Relaxed structures: Fm-3m Au(111) on I-4 ZnAl2Se4(001)

17 cells of Au(111) on 4 of ZnAl2Se4(001), with [2-31] along [110]; the film is strained by +2.5% and −3.6% in the plane and +0.8% along its normal. The learned potential PET-MAD placed the film on the substrate, for up to three pairs of terminations. DFT then relaxed up to 6 Å on each side of the interface, with the rest of the substrate held and the rest of the film rigid, and the same atoms of each slab alone.

The interface (Al32Au85Se64Zn16), relaxed in r2SCAN+rVV10:
197
Lattice="5.5429 5.5429 0 -11.0858 11.0858 0 0 0 44.8" pbc="T T F"
Se -1.39 4.227 6.514
Se -4.158 6.855 6.513
Se -6.933 9.77 6.514
Se -9.701 12.398 6.513
Se 1.331 6.907 6.853
Se -1.336 9.724 6.853
Se -4.212 12.45 6.853
Se -6.879 15.267 6.853
Zn -2.77 3.084 8.006
Al -5.26 5.55 8.042
Al -0.287 5.534 8.043
Al 2.771 5.546 8.039
Zn -2.784 8.004 8.008
Zn -8.313 8.627 8.006
Al -10.802 11.092 8.042
Al -5.83 11.077 8.043
Al -2.772 11.089 8.039
Zn -8.327 13.547 8.008
Se -1.294 1.346 9.462
Se 1.293 4.197 9.459
Se -6.836 6.889 9.462
Se -4.25 9.74 9.459
Se -4.074 4.261 9.685
Se -1.47 6.825 9.682
Se -9.617 9.804 9.685
Se -7.013 12.368 9.682
Al -0.002 8.313 10.845
Al -5.545 13.856 10.845
Al -0.002 2.77 10.964
Al -5.545 8.313 10.964
Se -1.46 4.175 12.145
Se 4.083 4.175 12.145
Se -4.083 6.911 12.145
Se 1.46 6.911 12.145
Se -7.003 9.718 12.145
Se -1.46 9.718 12.145
Se -9.626 12.454 12.145
Se -4.083 12.454 12.145
Zn 0 0 13.58
Al -2.772 2.771 13.58
Al 2.772 2.771 13.58
Zn -5.543 5.543 13.58
Zn 0 5.543 13.58
Al -8.314 8.314 13.58
Al -2.772 8.314 13.58
Zn -5.543 11.086 13.58
Se -1.368 1.46 15.014
Se 1.368 4.083 15.014
Se -6.911 7.002 15.014
Se -1.368 7.002 15.014
Se -4.175 9.626 15.014
Se 1.368 9.626 15.014
Se -6.911 12.545 15.014
Se -4.175 15.169 15.014
Al -2.772 5.543 16.293
Al 2.772 5.543 16.293
Al -8.314 11.086 16.293
Al -2.772 11.086 16.293
Se 1.312 1.403 17.571
Se -1.312 4.14 17.571
Se -4.231 6.946 17.571
Se 1.312 6.946 17.571
Se -6.855 9.682 17.571
Se -1.312 9.682 17.571
Se -4.231 12.489 17.571
Se -6.855 15.225 17.571
Al 0 0 19.005
Zn -2.772 2.771 19.005
Zn 2.772 2.771 19.005
Al -5.543 5.543 19.005
Al 0 5.543 19.005
Zn -8.314 8.314 19.005
Zn -2.772 8.314 19.005
Al -5.543 11.086 19.005
Se -4.14 4.231 20.44
Se 1.403 4.231 20.44
Se -1.403 6.855 20.44
Se 4.14 6.855 20.44
Se -9.682 9.774 20.44
Se -4.14 9.774 20.44
Se -6.946 12.398 20.44
Se -1.403 12.398 20.44
Al 0 2.773 21.72
Al -5.543 8.313 21.735
Al -0.001 8.318 21.745
Al -5.542 13.852 21.747
Se 1.495 6.886 22.945
Se -1.452 4.202 22.962
Se 4.047 4.193 22.951
Se -4.1 6.893 23.007
Se -6.992 9.726 23.008
Se -1.482 9.743 22.986
Se -9.627 12.441 22.965
Se -4.065 12.428 22.994
Al -2.703 2.718 24.393
Al 2.7 2.83 24.413
Zn 0.135 5.415 24.408
Zn 5.423 5.656 24.394
Al -2.814 8.357 24.438
Al -2.728 13.81 24.45
Zn -5.395 10.939 24.459
Zn -0.162 11.235 24.461
Se -1.246 7.02 25.723
Se 1.332 9.631 25.709
Se -6.897 12.515 25.719
Se -4.306 15.144 25.723
Se 1.555 4.201 25.933
Se 4.068 6.962 25.897
Se -4.093 9.58 25.977
Se -1.48 12.558 26.002
Al -2.645 5.454 26.83
Al -8.463 11.157 26.867
Au -1.404 1.994 28.534
Au 1.21 3.385 28.511
Au -3.027 9.569 28.549
Au -5.637 8.205 28.591
Au -2.727 12.434 28.552
Au 3.865 4.689 28.698
Au -1.107 4.918 28.718
Au 1.513 6.267 28.702
Au -0.757 7.915 28.668
Au 1.838 9.146 28.653
Au -0.42 10.815 28.713
Au -5.322 11.198 28.715
Au -10.136 11.577 28.71
Au -7.538 12.928 28.668
Au -4.938 14.151 28.68
Au -3.403 6.655 28.809
Au -7.835 9.811 28.811
Au -0.428 3.364 31.016
Au 2.511 7.637 31.042
Au -4.712 9.557 31.042
Au -2.122 10.856 31.029
Au -4.33 12.54 31.032
Au 2.145 4.693 31.057
Au -2.734 5.008 31.128
Au 4.783 6.035 31.058
Au -0.135 6.321 31.078
Au -5.046 6.641 31.107
Au -2.401 7.989 31.082
Au -7.302 8.239 31.077
Au 0.211 9.245 31.073
Au -9.563 9.943 31.121
Au -6.942 11.258 31.124
Au -9.213 12.904 31.071
Au -6.61 14.19 31.07
Au 0.168 1.831 33.439
Au 2.777 3.135 33.439
Au -2.114 3.461 33.439
Au 0.494 4.765 33.439
Au -4.396 5.091 33.439
Au 3.103 6.069 33.439
Au -1.788 6.395 33.439
Au -6.679 6.721 33.439
Au 0.82 7.7 33.439
Au -4.07 8.026 33.439
Au -1.462 9.33 33.439
Au -6.353 9.656 33.439
Au -3.744 10.96 33.439
Au -8.635 11.286 33.439
Au -6.027 12.59 33.439
Au -3.418 13.895 33.439
Au -5.701 15.525 33.439
Au -1.471 1.93 35.83
Au 1.138 3.234 35.83
Au 3.746 4.538 35.83
Au -1.145 4.864 35.83
Au 1.464 6.169 35.83
Au -3.427 6.495 35.83
Au -0.819 7.799 35.83
Au -5.71 8.125 35.83
Au 1.79 9.103 35.83
Au -3.101 9.429 35.83
Au -7.992 9.755 35.83
Au -0.493 10.733 35.83
Au -5.383 11.059 35.83
Au -10.274 11.386 35.83
Au -2.775 12.364 35.83
Au -7.666 12.69 35.83
Au -5.057 13.994 35.83
Au -0.502 3.337 38.283
Au 2.106 4.641 38.283
Au -2.785 4.967 38.283
Au 4.715 5.945 38.283
Au -0.176 6.271 38.283
Au -5.067 6.598 38.283
Au 2.432 7.576 38.283
Au -2.459 7.902 38.283
Au -7.349 8.228 38.283
Au 0.15 9.206 38.283
Au -4.741 9.532 38.283
Au -9.632 9.858 38.283
Au -2.133 10.836 38.283
Au -7.023 11.162 38.283
Au -4.415 12.466 38.283
Au -9.306 12.793 38.283
Au -6.697 14.097 38.283

The strained slab of Fm-3m Au(111) alone (Au85), relaxed in r2SCAN+rVV10:
85
Lattice="5.5429 5.5429 0 -11.0858 11.0858 0 0 0 23.04" pbc="T T F"
Au -1.342 2.039 6.751
Au 1.266 3.344 6.752
Au -3.624 3.67 6.752
Au 3.875 4.649 6.752
Au -1.016 4.974 6.752
Au 1.592 6.278 6.752
Au -3.298 6.605 6.752
Au -0.69 7.909 6.752
Au -5.579 8.237 6.752
Au -2.971 9.54 6.752
Au -7.862 9.867 6.752
Au -0.363 10.844 6.752
Au -5.253 11.171 6.752
Au -10.145 11.496 6.752
Au -2.645 12.475 6.752
Au -7.536 12.801 6.752
Au -4.927 14.105 6.752
Au -0.419 3.426 9.159
Au 2.19 4.731 9.16
Au -2.702 5.056 9.16
Au 4.798 6.035 9.159
Au -0.094 6.36 9.159
Au -4.984 6.687 9.16
Au 2.515 7.664 9.16
Au -2.375 7.991 9.16
Au -7.265 8.318 9.16
Au 0.233 9.295 9.16
Au -4.657 9.622 9.16
Au -9.548 9.948 9.16
Au -2.049 10.926 9.16
Au -6.939 11.253 9.16
Au -4.331 12.557 9.16
Au -9.222 12.882 9.16
Au -6.613 14.187 9.16
Au 0.186 1.869 11.521
Au 2.795 3.174 11.521
Au -2.096 3.5 11.521
Au 0.512 4.804 11.521
Au -4.378 5.13 11.521
Au 3.121 6.108 11.521
Au -1.77 6.434 11.521
Au -6.661 6.76 11.521
Au 0.838 7.738 11.521
Au -4.053 8.064 11.521
Au -1.444 9.369 11.521
Au -6.335 9.695 11.521
Au -3.726 10.999 11.521
Au -8.617 11.325 11.521
Au -6.009 12.629 11.521
Au -3.4 13.933 11.521
Au -5.683 15.564 11.521
Au -1.453 1.969 13.912
Au 1.155 3.273 13.912
Au 3.764 4.577 13.912
Au -1.127 4.903 13.912
Au 1.481 6.207 13.912
Au -3.409 6.533 13.912
Au -0.801 7.838 13.912
Au -5.692 8.164 13.912
Au 1.808 9.142 13.912
Au -3.083 9.468 13.912
Au -7.974 9.794 13.912
Au -0.475 10.772 13.912
Au -5.366 11.098 13.912
Au -10.257 11.424 13.912
Au -2.757 12.402 13.912
Au -7.648 12.728 13.912
Au -5.04 14.033 13.912
Au -0.485 3.376 16.365
Au 2.124 4.68 16.365
Au -2.767 5.006 16.365
Au 4.732 5.984 16.365
Au -0.158 6.31 16.365
Au -5.049 6.636 16.365
Au 2.45 7.614 16.365
Au -2.441 7.941 16.365
Au -7.332 8.267 16.365
Au 0.168 9.245 16.365
Au -4.723 9.571 16.365
Au -9.614 9.897 16.365
Au -2.115 10.875 16.365
Au -7.006 11.201 16.365
Au -4.397 12.505 16.365
Au -9.288 12.831 16.365
Au -6.68 14.136 16.365
